Relaxed structures from a DFT study of Be on Ga's site in Ga2O3 (C2/m)

They can include metastable forms and reference structures, such as a clean host or a free molecule. Learned potentials proposed many of the starting structures, and made any amorphous part.

A periodic cell (BeGa67O102, net moment 1 μB), relaxed in HSE06:
170
Lattice="-3.3664 -4.563 -11.2802 -1.3865 -12.168 5.6401 -10.8923 6.084 -5.6401" pbc="T T T"
Ga -13.566 1.526 -15.259
O -13.109 -4.563 -13.462
O -13.108 -1.512 -13.484
O -13.105 1.526 -13.486
Ga -10.196 -3.018 -12.949
Ga -10.205 0.052 -12.931
O -9.226 -1.488 -12.651
O -9.226 -4.551 -12.639
Ga -13.455 -6.082 -12.304
Ga -13.448 -3.025 -12.333
Ga -13.446 0.011 -12.325
O -5.414 -4.561 -11.651
O -11.552 -3.037 -11.655
O -11.54 -6.08 -11.604
O -11.555 0.009 -11.638
O -13.587 -7.57 -10.874
O -7.464 -6.084 -10.914
O -13.589 -4.593 -10.877
O -7.476 -3.044 -10.914
O -13.602 -1.529 -10.912
Ga -11.692 -7.651 -10.274
Ga -11.693 -4.513 -10.276
Ga -11.713 -10.654 -10.218
Ga -5.572 -6.084 -10.235
Ga -5.583 -3.04 -10.237
Ga -11.716 -1.509 -10.219
Ga -11.711 1.529 -10.231
O -9.808 -7.588 -9.896
O -3.658 -6.08 -9.911
O -9.809 -4.582 -9.895
O -9.801 -1.529 -9.915
O -9.799 1.512 -9.903
Ga -8.816 -9.121 -9.62
Ga -8.79 -6.085 -9.6
Ga -8.818 -3.05 -9.616
Ga -8.815 -0.01 -9.615
O -12.043 -12.167 -9.07
O -12.029 -9.113 -9.078
O -5.903 -7.607 -9.076
O -5.908 -4.56 -9.078
O -12.03 -3.052 -9.078
O -5.915 -1.519 -9.074
O -12.048 0 -9.067
O -12.041 3.05 -9.081
O -11.964 -6.082 -8.93
O -8.371 -12.149 -7.844
O -8.394 -9.095 -7.84
O -8.301 -6.083 -7.843
O -8.394 -3.073 -7.836
O -8.37 -0.023 -7.837
Ga -5.461 -10.648 -7.297
Ga -11.579 -9.002 -7.296
Ga -5.467 -7.603 -7.294
Ga -5.464 -4.559 -7.297
Ga -11.576 -3.161 -7.296
Ga -5.439 -1.513 -7.297
Ga -11.585 -0.046 -7.291
Ga -11.587 3.025 -7.306
O -4.473 -12.171 -7
O -10.625 -10.577 -7.013
O -4.468 -9.127 -7.002
O -10.665 -7.441 -7
Be -11.509 -6.082 -6.994
O -4.47 -6.082 -7.009
O -10.663 -4.723 -6.997
O -4.459 -3.041 -7.016
O -10.622 -1.587 -7.007
O -10.609 1.494 -7.004
O -10.603 4.553 -7.002
Ga -8.698 -13.677 -6.692
Ga -8.713 -10.624 -6.687
Ga -8.751 -7.573 -6.687
Ga -8.748 -4.594 -6.684
Ga -2.541 -3.034 -6.688
Ga -8.707 -1.545 -6.679
Ga -8.692 1.504 -6.681
O -6.809 -13.688 -6.011
O -6.814 -10.638 -6.01
O -12.933 -9.113 -6.006
O -6.81 -7.606 -6
O -12.846 -6.082 -6.028
O -6.805 -4.558 -6.001
O -6.799 -1.527 -6.008
O -6.794 1.509 -6.007
O -8.862 -12.162 -5.276
O -8.868 -9.114 -5.278
O -8.844 -6.082 -5.264
O -2.709 -4.561 -5.275
O -8.861 -3.05 -5.271
O -2.695 -1.511 -5.289
O -8.853 -0.008 -5.268
O -8.848 3.039 -5.271
Ga -6.978 -12.162 -4.596
Ga -6.973 -9.114 -4.603
Ga -13.071 -7.588 -4.625
Ga -6.956 -6.084 -4.603
Ga -6.956 -3.048 -4.606
Ga -6.954 -0.006 -4.598
Ga -6.954 3.04 -4.594
O -5.053 -15.209 -4.276
O -5.062 -12.164 -4.279
O -5.053 -9.119 -4.275
O -5.042 -6.081 -4.269
O -5.038 -3.036 -4.27
O -5.039 -0.001 -4.272
O -11.181 1.521 -4.258
O -11.171 -7.612 -4.246
O -11.166 -4.557 -4.237
O -11.18 -1.517 -4.25
Ga -4.084 -13.687 -3.98
Ga -4.084 -10.641 -3.979
Ga -10.197 -9.138 -3.969
Ga -4.06 -7.603 -3.977
Ga -10.191 -6.088 -3.976
Ga -4.055 -4.56 -3.979
Ga -10.188 -3.034 -3.96
Ga -4.041 -1.518 -3.991
Ga -10.192 0.003 -3.966
Ga -10.198 3.046 -3.981
O -7.3 -10.641 -3.436
O -7.297 -7.602 -3.432
O -7.293 -4.562 -3.437
O -7.297 -1.525 -3.43
O -7.294 1.52 -3.439
O -3.58 -13.686 -2.222
O -3.579 -10.647 -2.222
O -9.74 -9.143 -2.194
O -3.598 -7.607 -2.204
O -9.735 -6.093 -2.197
O -3.606 -4.563 -2.201
O -9.736 -3.036 -2.177
O -3.608 -1.518 -2.206
O -3.615 1.529 -2.208
Ga -6.825 -10.657 -1.66
Ga -6.835 -7.612 -1.659
Ga -6.828 -4.566 -1.669
Ga -6.836 -1.515 -1.655
O -5.821 -12.169 -1.38
O -5.841 -9.131 -1.374
O -5.849 -6.088 -1.368
O -11.989 -4.564 -1.356
O -5.856 -3.039 -1.356
Ga -3.86 -12.167 -1.056
Ga -10.077 -4.578 -1.051
Ga -3.937 0.005 -1.051
Ga -3.923 -9.132 -1.047
Ga -10.075 -7.618 -1.043
Ga -3.933 -6.088 -1.043
Ga -3.934 -3.04 -1.046
O -2.037 -9.137 -0.364
O -8.183 -7.61 -0.36
O -2.044 -6.091 -0.358
O -8.183 -4.562 -0.373
O -2.043 -3.046 -0.366
O -4.081 -10.658 0.351
O -4.094 -7.609 0.364
O -10.232 -6.074 0.371
O -4.102 -4.56 0.369
Ga -2.175 -10.666 1.014
Ga -2.202 -7.615 1.046
Ga -2.204 -4.566 1.047
O -6.424 -9.13 1.365
O -6.43 -6.081 1.362
Ga -5.428 -10.65 1.646
Ga -5.443 -7.604 1.656
O -2.533 -12.168 2.2
O -2.538 -9.138 2.198
O -2.547 -6.086 2.207
Ga -2.082 -12.176 3.974
Ga -2.093 -9.132 3.973

A periodic cell (BeGa67O102, charge -1), relaxed in HSE06:
170
Lattice="-3.3664 -4.563 -11.2802 -1.3865 -12.168 5.6401 -10.8923 6.084 -5.6401" pbc="T T T"
Ga -13.565 -1.52 -15.256
Ga -13.57 1.522 -15.26
O -13.099 -4.564 -13.467
O -13.112 -1.519 -13.48
O -13.12 1.517 -13.485
Ga -10.21 -3.019 -12.927
Ga -10.203 0.051 -12.935
O -9.221 -4.549 -12.653
O -9.222 -1.489 -12.652
Ga -13.432 -6.083 -12.295
Ga -13.428 -3.042 -12.309
Ga -13.45 0.001 -12.322
O -5.41 -4.562 -11.659
O -11.55 -6.078 -11.601
O -11.553 -3.02 -11.637
O -11.552 0.012 -11.644
O -13.594 -7.591 -10.889
O -7.465 -6.084 -10.916
O -13.596 -4.569 -10.89
O -7.463 -3.036 -10.918
O -13.608 -1.518 -10.909
Ga -11.71 -10.625 -10.23
Ga -5.576 -6.086 -10.24
Ga -5.575 -3.039 -10.242
Ga -11.707 -1.536 -10.232
Ga -11.71 1.525 -10.235
Ga -11.725 -7.55 -10.12
Ga -11.722 -4.613 -10.119
O -9.789 -7.605 -9.922
O -3.661 -6.085 -9.912
O -9.787 -4.563 -9.921
O -9.791 -1.526 -9.91
O -9.794 1.513 -9.903
Ga -8.81 -9.123 -9.622
Ga -8.814 -6.085 -9.604
Ga -8.807 -3.047 -9.618
Ga -8.809 -0.006 -9.614
O -12.037 -12.154 -9.075
O -12.042 -9.118 -9.059
O -5.899 -7.613 -9.081
O -5.906 -4.561 -9.084
O -12.039 -3.045 -9.059
O -5.907 -1.518 -9.074
O -12.038 -0.01 -9.076
O -12.035 3.051 -9.093
O -11.981 -6.081 -8.924
O -8.293 -6.082 -7.851
O -8.363 -12.152 -7.844
O -8.375 -9.103 -7.842
O -8.373 -3.063 -7.837
O -8.362 -0.015 -7.836
Ga -5.448 -10.651 -7.299
Ga -11.569 -9.008 -7.284
Ga -5.467 -7.611 -7.296
Be -11.503 -6.082 -7.319
Ga -5.476 -4.566 -7.299
Ga -11.564 -3.154 -7.285
Ga -5.433 -1.512 -7.295
Ga -11.581 -0.045 -7.299
Ga -11.589 3.028 -7.318
O -4.46 -12.173 -7.007
O -10.614 -10.586 -7.007
O -4.461 -9.129 -7.007
O -10.648 -7.456 -7.026
O -4.478 -6.086 -7.011
O -10.647 -4.708 -7.024
O -4.473 -3.051 -7.011
O -10.609 -1.577 -7.003
O -10.608 1.498 -7.009
O -10.605 4.553 -7.005
Ga -8.693 -13.679 -6.692
Ga -8.703 -10.625 -6.688
Ga -8.758 -7.572 -6.698
Ga -8.757 -4.593 -6.693
Ga -2.552 -3.042 -6.686
Ga -8.696 -1.541 -6.679
Ga -8.69 1.51 -6.676
O -12.869 -6.083 -6.063
O -6.799 -13.685 -6.015
O -6.805 -10.641 -6.011
O -12.935 -9.124 -6.01
O -6.811 -7.608 -6.003
O -6.811 -4.558 -5.998
O -6.795 -1.521 -6.004
O -6.791 1.514 -6.004
O -8.853 -12.162 -5.274
O -8.863 -9.119 -5.276
O -8.842 -6.082 -5.268
O -2.714 -4.566 -5.274
O -8.857 -3.043 -5.27
O -2.702 -1.525 -5.29
O -8.848 -0.002 -5.265
O -8.849 3.039 -5.268
Ga -13.065 -7.577 -4.663
Ga -6.967 -12.161 -4.597
Ga -6.971 -9.112 -4.606
Ga -6.964 -6.078 -4.603
Ga -6.96 -3.044 -4.596
Ga -6.951 0 -4.586
Ga -6.955 3.048 -4.59
O -5.052 -15.211 -4.28
O -5.055 -12.163 -4.281
O -5.054 -9.117 -4.278
O -11.171 -7.616 -4.256
O -5.048 -6.079 -4.269
O -11.167 -4.551 -4.252
O -5.041 -3.035 -4.27
O -11.177 -1.516 -4.255
O -5.035 0.002 -4.271
O -11.179 1.518 -4.265
Ga -4.072 -13.687 -3.987
Ga -4.073 -10.64 -3.985
Ga -10.195 -9.135 -3.97
Ga -4.063 -7.601 -3.978
Ga -10.202 -6.085 -3.994
Ga -4.061 -4.558 -3.98
Ga -10.186 -3.034 -3.96
Ga -4.038 -1.518 -3.992
Ga -10.188 0.001 -3.964
O -7.295 -10.639 -3.435
O -7.299 -7.599 -3.434
O -7.293 -4.559 -3.429
O -7.294 -1.519 -3.423
O -7.289 1.528 -3.43
O -3.619 -13.708 -2.22
O -3.616 -10.626 -2.22
O -9.742 -9.138 -2.194
O -3.609 -7.6 -2.204
O -9.747 -6.088 -2.208
O -3.602 -4.56 -2.204
O -9.726 -3.034 -2.184
O -3.602 -1.517 -2.209
O -3.607 1.529 -2.209
Ga -6.82 -10.655 -1.657
Ga -6.841 -7.601 -1.659
Ga -6.848 -4.558 -1.648
Ga -6.85 -1.511 -1.636
O -5.819 -12.167 -1.376
O -5.852 -9.12 -1.368
O -5.852 -6.08 -1.368
O -11.982 -4.566 -1.362
O -5.854 -3.035 -1.371
Ga -3.838 -12.168 -1.078
Ga -3.938 0.003 -1.052
Ga -3.933 -9.127 -1.045
Ga -10.076 -7.605 -1.046
Ga -3.936 -6.083 -1.044
Ga -10.06 -4.564 -1.036
Ga -3.939 -3.037 -1.047
O -2.037 -9.127 -0.368
O -8.187 -7.609 -0.364
O -2.04 -6.093 -0.364
O -8.189 -4.577 -0.357
O -2.042 -3.047 -0.372
O -4.086 -10.643 0.35
O -4.095 -7.605 0.366
O -10.24 -6.084 0.371
O -4.093 -4.567 0.364
Ga -2.169 -10.681 0.977
Ga -2.199 -7.621 1.045
Ga -2.2 -4.57 1.041
O -6.424 -9.128 1.369
O -6.426 -6.082 1.367
Ga -5.424 -10.647 1.646
Ga -5.442 -7.603 1.658
O -2.526 -12.17 2.185
O -2.53 -9.144 2.19
O -2.539 -6.09 2.205
Ga -2.078 -12.173 3.961
Ga -2.081 -9.134 3.964

A periodic cell (BeGa67O102, net moment 1 μB), relaxed in DD-r2SCAN (26.5% exact exchange):
170
Lattice="-3.3153 -4.5262 -11.2031 -1.3831 -12.0698 5.6015 -10.7797 6.0349 -5.6015" pbc="T T T"
Ga -13.405 1.512 -15.156
O -12.951 -4.527 -13.372
O -12.951 -1.501 -13.393
O -12.948 1.512 -13.396
Ga -10.08 -2.994 -12.862
Ga -10.089 0.051 -12.844
O -9.114 -4.514 -12.555
O -9.113 -1.477 -12.568
Ga -13.302 -6.033 -12.221
Ga -13.297 -3.001 -12.249
Ga -13.294 0.009 -12.241
O -5.339 -4.525 -11.569
O -11.418 -3.012 -11.573
O -11.421 0.007 -11.556
O -11.406 -6.032 -11.521
O -13.439 -7.51 -10.804
O -7.376 -6.035 -10.844
O -13.442 -4.555 -10.807
O -7.387 -3.019 -10.844
O -13.455 -1.517 -10.842
Ga -11.563 -7.592 -10.206
Ga -5.501 -6.036 -10.167
Ga -11.564 -4.474 -10.208
Ga -5.513 -3.017 -10.169
Ga -11.587 -1.496 -10.151
Ga -11.582 1.517 -10.164
Ga -11.584 -10.57 -10.149
O -9.698 -7.527 -9.823
O -3.606 -6.032 -9.842
O -9.7 -4.546 -9.823
O -9.691 -1.517 -9.846
O -9.689 1.5 -9.834
Ga -8.708 -9.048 -9.554
Ga -8.711 -3.026 -9.551
Ga -8.683 -6.036 -9.533
Ga -8.709 -0.01 -9.55
O -11.92 -12.071 -9.008
O -11.905 -9.042 -9.016
O -5.837 -7.547 -9.015
O -5.843 -4.524 -9.017
O -11.906 -3.027 -9.016
O -5.849 -1.507 -9.012
O -11.925 0.001 -9.006
O -11.918 3.026 -9.02
O -11.841 -6.033 -8.871
O -8.267 -12.052 -7.792
O -8.288 -9.023 -7.787
O -8.197 -6.034 -7.789
O -8.288 -3.047 -7.784
O -8.266 -0.022 -7.786
Ga -11.468 3.001 -7.257
Ga -5.4 -10.563 -7.25
Ga -11.458 -8.93 -7.247
Ga -5.406 -7.542 -7.246
Ga -5.402 -4.523 -7.249
Ga -11.455 -3.135 -7.248
Ga -5.377 -1.501 -7.248
Ga -11.465 -0.046 -7.243
O -4.414 -12.073 -6.956
O -10.507 -10.493 -6.968
O -4.41 -9.054 -6.957
O -10.542 -7.386 -6.952
O -4.412 -6.034 -6.965
O -4.399 -3.018 -6.972
O -10.504 -1.573 -6.963
O -10.492 1.483 -6.96
O -10.486 4.516 -6.957
Be -11.384 -6.033 -6.944
O -10.541 -4.68 -6.949
Ga -8.601 -13.567 -6.647
Ga -8.614 -10.539 -6.642
Ga -8.649 -7.513 -6.64
Ga -8.646 -4.556 -6.637
Ga -2.5 -3.01 -6.644
Ga -8.608 -1.532 -6.634
Ga -8.594 1.492 -6.636
O -6.73 -13.578 -5.967
O -6.734 -10.553 -5.966
O -12.795 -9.042 -5.963
O -6.73 -7.545 -5.957
O -12.712 -6.034 -5.984
O -6.725 -4.521 -5.957
O -6.719 -1.515 -5.964
O -6.714 1.497 -5.964
O -2.66 -1.499 -5.258
O -8.77 -12.064 -5.245
O -8.774 -9.042 -5.245
O -8.75 -6.033 -5.23
O -2.675 -4.524 -5.244
O -8.766 -3.025 -5.238
O -8.76 -0.009 -5.237
O -8.755 3.014 -5.239
Ga -6.904 -12.064 -4.567
Ga -6.899 -9.042 -4.572
Ga -12.939 -7.527 -4.594
Ga -6.882 -6.035 -4.571
Ga -6.881 -3.023 -4.575
Ga -6.879 -0.007 -4.567
Ga -6.879 3.014 -4.564
O -4.998 -15.089 -4.246
O -5.007 -12.067 -4.249
O -4.999 -9.045 -4.245
O -11.058 -7.551 -4.213
O -4.987 -6.032 -4.238
O -11.054 -4.521 -4.204
O -4.983 -3.012 -4.24
O -11.067 -1.506 -4.219
O -4.983 -0.001 -4.242
O -11.068 1.507 -4.227
Ga -4.034 -13.578 -3.955
Ga -4.034 -10.555 -3.954
Ga -4.007 -7.542 -3.951
Ga -4.002 -4.523 -3.953
Ga -3.987 -1.506 -3.965
Ga -10.087 3.02 -3.954
Ga -10.086 -9.064 -3.942
Ga -10.08 -6.039 -3.948
Ga -10.077 -3.011 -3.933
Ga -10.081 0.001 -3.939
O -7.23 -10.556 -3.412
O -7.228 -7.541 -3.408
O -7.223 -4.525 -3.413
O -7.227 -1.512 -3.407
O -7.225 1.507 -3.416
O -3.532 -13.577 -2.21
O -3.53 -10.562 -2.21
O -9.634 -9.069 -2.181
O -3.55 -7.546 -2.191
O -9.628 -6.044 -2.182
O -3.559 -4.526 -2.187
O -9.629 -3.012 -2.163
O -3.561 -1.506 -2.193
O -3.567 1.516 -2.194
Ga -6.762 -4.531 -1.658
Ga -6.759 -10.572 -1.65
Ga -6.77 -7.552 -1.648
Ga -6.773 -1.503 -1.644
O -5.757 -12.072 -1.375
O -5.778 -9.059 -1.368
O -5.786 -6.04 -1.362
O -11.869 -4.528 -1.349
O -5.794 -3.015 -1.349
Ga -3.818 -12.07 -1.051
Ga -3.879 -9.059 -1.041
Ga -9.973 -7.556 -1.036
Ga -3.89 -6.039 -1.037
Ga -9.976 -4.541 -1.044
Ga -3.891 -3.016 -1.039
Ga -3.895 0.004 -1.044
O -2.011 -9.062 -0.36
O -8.099 -7.55 -0.355
O -2.019 -6.041 -0.353
O -8.099 -4.527 -0.367
O -2.018 -3.021 -0.361
O -4.042 -10.572 0.343
O -4.056 -7.548 0.357
O -10.136 -6.026 0.365
O -4.063 -4.524 0.362
Ga -2.156 -10.58 1.006
Ga -2.181 -7.554 1.037
Ga -2.184 -4.53 1.038
O -6.364 -9.057 1.357
O -6.371 -6.033 1.354
Ga -5.37 -10.564 1.633
Ga -5.386 -7.543 1.644
O -2.519 -12.07 2.184
O -2.524 -9.065 2.182
O -2.532 -6.038 2.191
Ga -2.072 -12.078 3.946
Ga -2.083 -9.059 3.945

A periodic cell (BeGa67O102, charge -1), relaxed in DD-r2SCAN (26.5% exact exchange):
170
Lattice="-3.3153 -4.5262 -11.2031 -1.3831 -12.0698 5.6015 -10.7797 6.0349 -5.6015" pbc="T T T"
Ga -13.41 1.508 -15.156
O -12.944 -4.529 -13.377
O -12.957 -1.508 -13.39
O -12.965 1.503 -13.394
Ga -10.095 -2.996 -12.839
Ga -10.089 0.049 -12.848
O -9.11 -4.513 -12.57
O -9.111 -1.479 -12.568
Ga -13.281 -6.035 -12.212
Ga -13.279 -3.019 -12.225
Ga -13.3 -0.001 -12.238
O -5.336 -4.526 -11.577
O -11.421 -2.999 -11.554
O -11.421 0.01 -11.562
O -11.418 -6.03 -11.52
O -13.449 -7.531 -10.821
O -7.378 -6.035 -10.846
O -13.452 -4.533 -10.822
O -7.376 -3.012 -10.848
O -13.462 -1.507 -10.839
Ga -11.583 -10.541 -10.16
Ga -5.507 -6.038 -10.172
Ga -5.506 -3.015 -10.174
Ga -11.581 -1.523 -10.163
Ga -11.583 1.512 -10.167
Ga -11.597 -7.492 -10.054
Ga -11.596 -4.574 -10.054
O -9.681 -7.545 -9.852
O -9.68 -4.526 -9.851
O -3.611 -6.037 -9.843
O -9.683 -1.513 -9.841
O -9.686 1.501 -9.834
Ga -8.704 -9.05 -9.557
Ga -8.702 -3.023 -9.553
Ga -8.71 -6.036 -9.539
Ga -8.704 -0.006 -9.549
O -11.916 -12.058 -9.013
O -11.921 -9.047 -8.998
O -5.835 -7.553 -9.019
O -5.842 -4.525 -9.023
O -11.919 -3.019 -8.998
O -5.842 -1.506 -9.012
O -11.917 -0.009 -9.014
O -11.914 3.027 -9.031
O -11.864 -6.033 -8.867
O -8.262 -12.055 -7.792
O -8.272 -9.031 -7.79
O -8.193 -6.033 -7.798
O -8.27 -3.038 -7.786
O -8.261 -0.014 -7.784
Ga -5.388 -10.566 -7.25
Be -11.392 -6.033 -7.263
Ga -5.416 -4.53 -7.251
Ga -11.463 -0.044 -7.25
Ga -11.472 3.003 -7.269
Ga -11.451 -8.937 -7.236
Ga -5.408 -7.55 -7.248
Ga -11.446 -3.128 -7.237
Ga -5.373 -1.501 -7.246
O -4.403 -12.076 -6.963
O -10.499 -10.502 -6.963
O -4.404 -9.056 -6.962
O -10.53 -7.4 -6.979
O -4.421 -6.038 -6.967
O -10.529 -4.666 -6.978
O -4.416 -3.028 -6.966
O -10.494 -1.564 -6.959
O -10.493 1.486 -6.965
O -10.491 4.516 -6.961
Ga -8.658 -7.511 -6.652
Ga -8.598 -13.57 -6.647
Ga -8.607 -10.54 -6.643
Ga -8.657 -4.556 -6.647
Ga -2.514 -3.019 -6.642
Ga -8.599 -1.528 -6.634
Ga -8.594 1.498 -6.631
O -6.721 -13.575 -5.971
O -6.727 -10.556 -5.967
O -12.8 -9.053 -5.967
O -6.734 -7.548 -5.96
O -12.733 -6.035 -6.021
O -6.733 -4.521 -5.955
O -6.716 -1.509 -5.96
O -6.713 1.502 -5.96
O -2.668 -1.512 -5.259
O -8.762 -12.064 -5.243
O -8.771 -9.047 -5.244
O -8.75 -6.033 -5.235
O -2.682 -4.53 -5.242
O -8.765 -3.019 -5.238
O -8.757 -0.003 -5.235
O -8.758 3.013 -5.236
Ga -6.894 -12.064 -4.567
Ga -6.898 -9.039 -4.574
Ga -12.935 -7.517 -4.632
Ga -6.892 -6.029 -4.571
Ga -6.887 -3.02 -4.566
Ga -6.878 -0.001 -4.556
Ga -6.882 3.022 -4.56
O -5.001 -12.066 -4.25
O -4.998 -15.089 -4.25
O -5.001 -9.044 -4.248
O -11.06 -7.555 -4.224
O -4.995 -6.03 -4.239
O -11.056 -4.514 -4.22
O -4.987 -3.01 -4.239
O -11.066 -1.505 -4.225
O -4.981 0.001 -4.24
O -11.067 1.504 -4.235
Ga -4.021 -13.577 -3.961
Ga -4.023 -10.555 -3.959
Ga -4.013 -7.54 -3.952
Ga -10.094 -6.036 -3.967
Ga -4.01 -4.522 -3.953
Ga -3.987 -1.506 -3.965
Ga -10.086 -9.062 -3.943
Ga -10.078 -3.01 -3.934
Ga -10.08 0 -3.938
Ga -10.09 3.018 -3.949
O -7.227 -10.555 -3.411
O -7.231 -7.538 -3.41
O -7.224 -4.522 -3.405
O -7.226 -1.507 -3.401
O -7.222 1.514 -3.407
O -3.575 -13.6 -2.207
O -3.571 -10.54 -2.207
O -9.637 -9.064 -2.18
O -3.563 -7.538 -2.19
O -9.642 -6.038 -2.194
O -3.556 -4.523 -2.191
O -9.622 -3.01 -2.171
O -3.555 -1.506 -2.195
O -3.56 1.515 -2.195
Ga -6.756 -10.569 -1.647
Ga -6.778 -7.54 -1.648
Ga -6.784 -4.52 -1.637
Ga -6.787 -1.499 -1.626
O -5.758 -12.069 -1.37
O -5.792 -9.046 -1.361
O -5.792 -6.031 -1.362
O -11.864 -4.53 -1.357
O -5.793 -3.011 -1.364
Ga -3.8 -12.07 -1.074
Ga -3.891 -9.053 -1.039
Ga -9.977 -7.544 -1.039
Ga -3.895 -6.034 -1.038
Ga -9.961 -4.527 -1.029
Ga -3.898 -3.013 -1.04
Ga -3.898 0.003 -1.045
O -2.015 -9.052 -0.364
O -8.106 -7.547 -0.358
O -2.017 -6.043 -0.359
O -8.108 -4.539 -0.35
O -2.019 -3.023 -0.367
O -4.049 -10.559 0.343
O -4.059 -7.544 0.358
O -10.146 -6.036 0.364
O -4.057 -4.53 0.357
Ga -2.152 -10.594 0.969
Ga -2.181 -7.56 1.035
Ga -2.182 -4.534 1.032
O -6.366 -9.055 1.361
O -6.369 -6.034 1.36
Ga -5.368 -10.563 1.634
Ga -5.388 -7.543 1.646
O -2.513 -12.072 2.169
O -2.518 -9.071 2.174
O -2.526 -6.042 2.189
Ga -2.07 -12.075 3.932
Ga -2.073 -9.061 3.936

A periodic cell (BeGa67O102, net moment 1 μB), relaxed in r2SCAN:
170
Lattice="-3.3555 -4.5596 -11.2827 -1.3864 -12.1589 5.6413 -10.8701 6.0794 -5.6413" pbc="T T T"
Ga -13.527 1.523 -15.261
O -13.056 -4.562 -13.462
O -13.056 -1.514 -13.486
O -13.057 1.522 -13.49
Ga -10.179 -3.019 -12.948
Ga -10.184 0.048 -12.939
O -9.2 -1.491 -12.659
O -9.199 -4.55 -12.649
Ga -13.417 -6.078 -12.302
Ga -13.408 -3.027 -12.329
Ga -13.412 0.007 -12.329
O -5.392 -4.558 -11.651
O -11.51 -6.077 -11.588
O -11.52 -3.038 -11.642
O -11.522 0.007 -11.636
O -13.558 -7.564 -10.878
O -7.445 -6.08 -10.925
O -13.559 -4.591 -10.879
O -7.456 -3.041 -10.925
O -13.574 -1.527 -10.92
Ga -11.684 -10.643 -10.225
Ga -11.669 -7.626 -10.239
Ga -5.554 -6.081 -10.239
Ga -11.669 -4.53 -10.24
Ga -5.567 -3.039 -10.241
Ga -11.687 -1.513 -10.224
Ga -11.684 1.526 -10.233
O -9.778 -7.587 -9.9
O -3.645 -6.078 -9.909
O -9.779 -4.575 -9.898
O -9.776 -1.528 -9.911
O -9.775 1.511 -9.901
Ga -8.785 -9.117 -9.622
Ga -8.764 -6.081 -9.603
Ga -8.786 -3.046 -9.617
Ga -8.787 -0.009 -9.614
O -12.031 -12.157 -9.074
O -12.02 -9.11 -9.076
O -5.902 -7.604 -9.079
O -5.908 -4.559 -9.082
O -12.021 -3.047 -9.074
O -5.916 -1.52 -9.076
O -12.035 -0.002 -9.07
O -12.027 3.05 -9.088
O -11.945 -6.078 -8.895
O -8.331 -12.143 -7.847
O -8.354 -9.091 -7.843
O -8.267 -6.079 -7.846
O -8.354 -3.068 -7.838
O -8.329 -0.02 -7.839
Ga -5.447 -10.641 -7.302
Ga -11.557 -9.006 -7.299
Ga -5.453 -7.6 -7.299
Ga -5.453 -4.558 -7.303
Ga -11.552 -3.149 -7.298
Ga -5.429 -1.512 -7.301
Ga -11.562 -0.043 -7.296
Ga -11.565 3.025 -7.314
Be -11.518 -6.078 -7.084
O -4.454 -12.162 -7.005
O -10.595 -10.576 -7.019
O -4.448 -9.122 -7.006
O -10.642 -7.437 -7.021
O -4.454 -6.079 -7.017
O -10.641 -4.719 -7.017
O -4.444 -3.04 -7.024
O -10.592 -1.581 -7.011
O -10.582 1.496 -7.011
O -10.575 4.551 -7.013
Ga -8.676 -13.67 -6.696
Ga -8.688 -10.619 -6.691
Ga -8.725 -7.569 -6.692
Ga -8.723 -4.589 -6.688
Ga -2.531 -3.036 -6.69
Ga -8.681 -1.541 -6.681
Ga -8.669 1.505 -6.682
O -6.788 -13.678 -6.007
O -6.793 -10.63 -6.006
O -12.902 -9.11 -6.004
O -6.79 -7.601 -5.999
O -12.823 -6.078 -6.041
O -6.786 -4.555 -5.998
O -6.778 -1.526 -6.002
O -6.773 1.509 -6.002
O -8.844 -12.153 -5.284
O -8.851 -9.106 -5.288
O -8.827 -6.078 -5.276
O -2.703 -4.558 -5.282
O -8.843 -3.049 -5.279
O -2.691 -1.512 -5.298
O -8.834 -0.009 -5.274
O -8.83 3.037 -5.278
Ga -6.964 -12.154 -4.597
Ga -6.958 -9.108 -4.606
Ga -13.044 -7.58 -4.635
Ga -6.941 -6.078 -4.605
Ga -6.941 -3.046 -4.603
Ga -6.939 -0.006 -4.593
Ga -6.938 3.037 -4.594
O -5.042 -15.2 -4.274
O -5.054 -12.156 -4.276
O -5.044 -9.112 -4.272
O -11.145 -7.607 -4.26
O -5.031 -6.077 -4.266
O -5.028 -3.035 -4.268
O -5.028 -0.002 -4.27
O -11.157 1.518 -4.253
O -11.141 -4.551 -4.249
O -11.157 -1.516 -4.244
Ga -4.071 -13.677 -3.98
Ga -4.072 -10.634 -3.979
Ga -10.168 -9.131 -3.968
Ga -4.043 -7.598 -3.976
Ga -10.165 -6.082 -3.98
Ga -4.039 -4.557 -3.978
Ga -10.158 -3.031 -3.956
Ga -4.025 -1.518 -3.99
Ga -10.162 0.002 -3.961
Ga -10.168 3.042 -3.977
O -7.302 -10.632 -3.437
O -7.299 -7.595 -3.435
O -7.295 -4.559 -3.436
O -7.299 -1.525 -3.427
O -7.294 1.519 -3.437
O -3.557 -13.679 -2.225
O -3.555 -10.637 -2.224
O -9.702 -9.133 -2.196
O -3.572 -7.601 -2.205
O -9.7 -6.086 -2.203
O -3.577 -4.56 -2.203
O -9.696 -3.033 -2.176
O -3.578 -1.518 -2.209
O -3.586 1.525 -2.21
Ga -6.816 -10.649 -1.664
Ga -6.825 -7.605 -1.664
Ga -6.822 -4.562 -1.667
Ga -6.831 -1.515 -1.65
O -5.804 -12.16 -1.387
O -5.827 -9.124 -1.381
O -5.834 -6.083 -1.375
O -11.958 -4.559 -1.363
O -5.84 -3.037 -1.364
Ga -3.849 -12.158 -1.059
Ga -3.926 0.002 -1.054
Ga -3.914 -9.123 -1.047
Ga -10.052 -7.609 -1.046
Ga -3.922 -6.083 -1.045
Ga -10.049 -4.572 -1.048
Ga -3.922 -3.038 -1.048
O -2.027 -9.127 -0.36
O -8.162 -7.603 -0.357
O -2.033 -6.087 -0.352
O -8.163 -4.558 -0.36
O -2.032 -3.044 -0.362
O -4.076 -10.648 0.343
O -4.087 -7.604 0.358
O -10.215 -6.071 0.364
O -4.092 -4.558 0.361
Ga -2.17 -10.66 1.005
Ga -2.196 -7.609 1.048
Ga -2.197 -4.564 1.046
O -6.412 -9.124 1.368
O -6.417 -6.078 1.367
Ga -5.411 -10.643 1.648
Ga -5.426 -7.6 1.658
O -2.536 -12.158 2.193
O -2.545 -9.133 2.196
O -2.557 -6.082 2.208
Ga -2.08 -12.164 3.969
Ga -2.092 -9.125 3.97
